Relaxed crystal structures

OsO2 (P42/mnm), relaxed in r2SCAN:
{"group": "P4_2/mnm", "cell": {"a": 4.485, "c": 3.193}, "sites": [["Os", "2a", 0, 0, 0], ["O", "4f", 0.3069, 0.3069, 0]]}
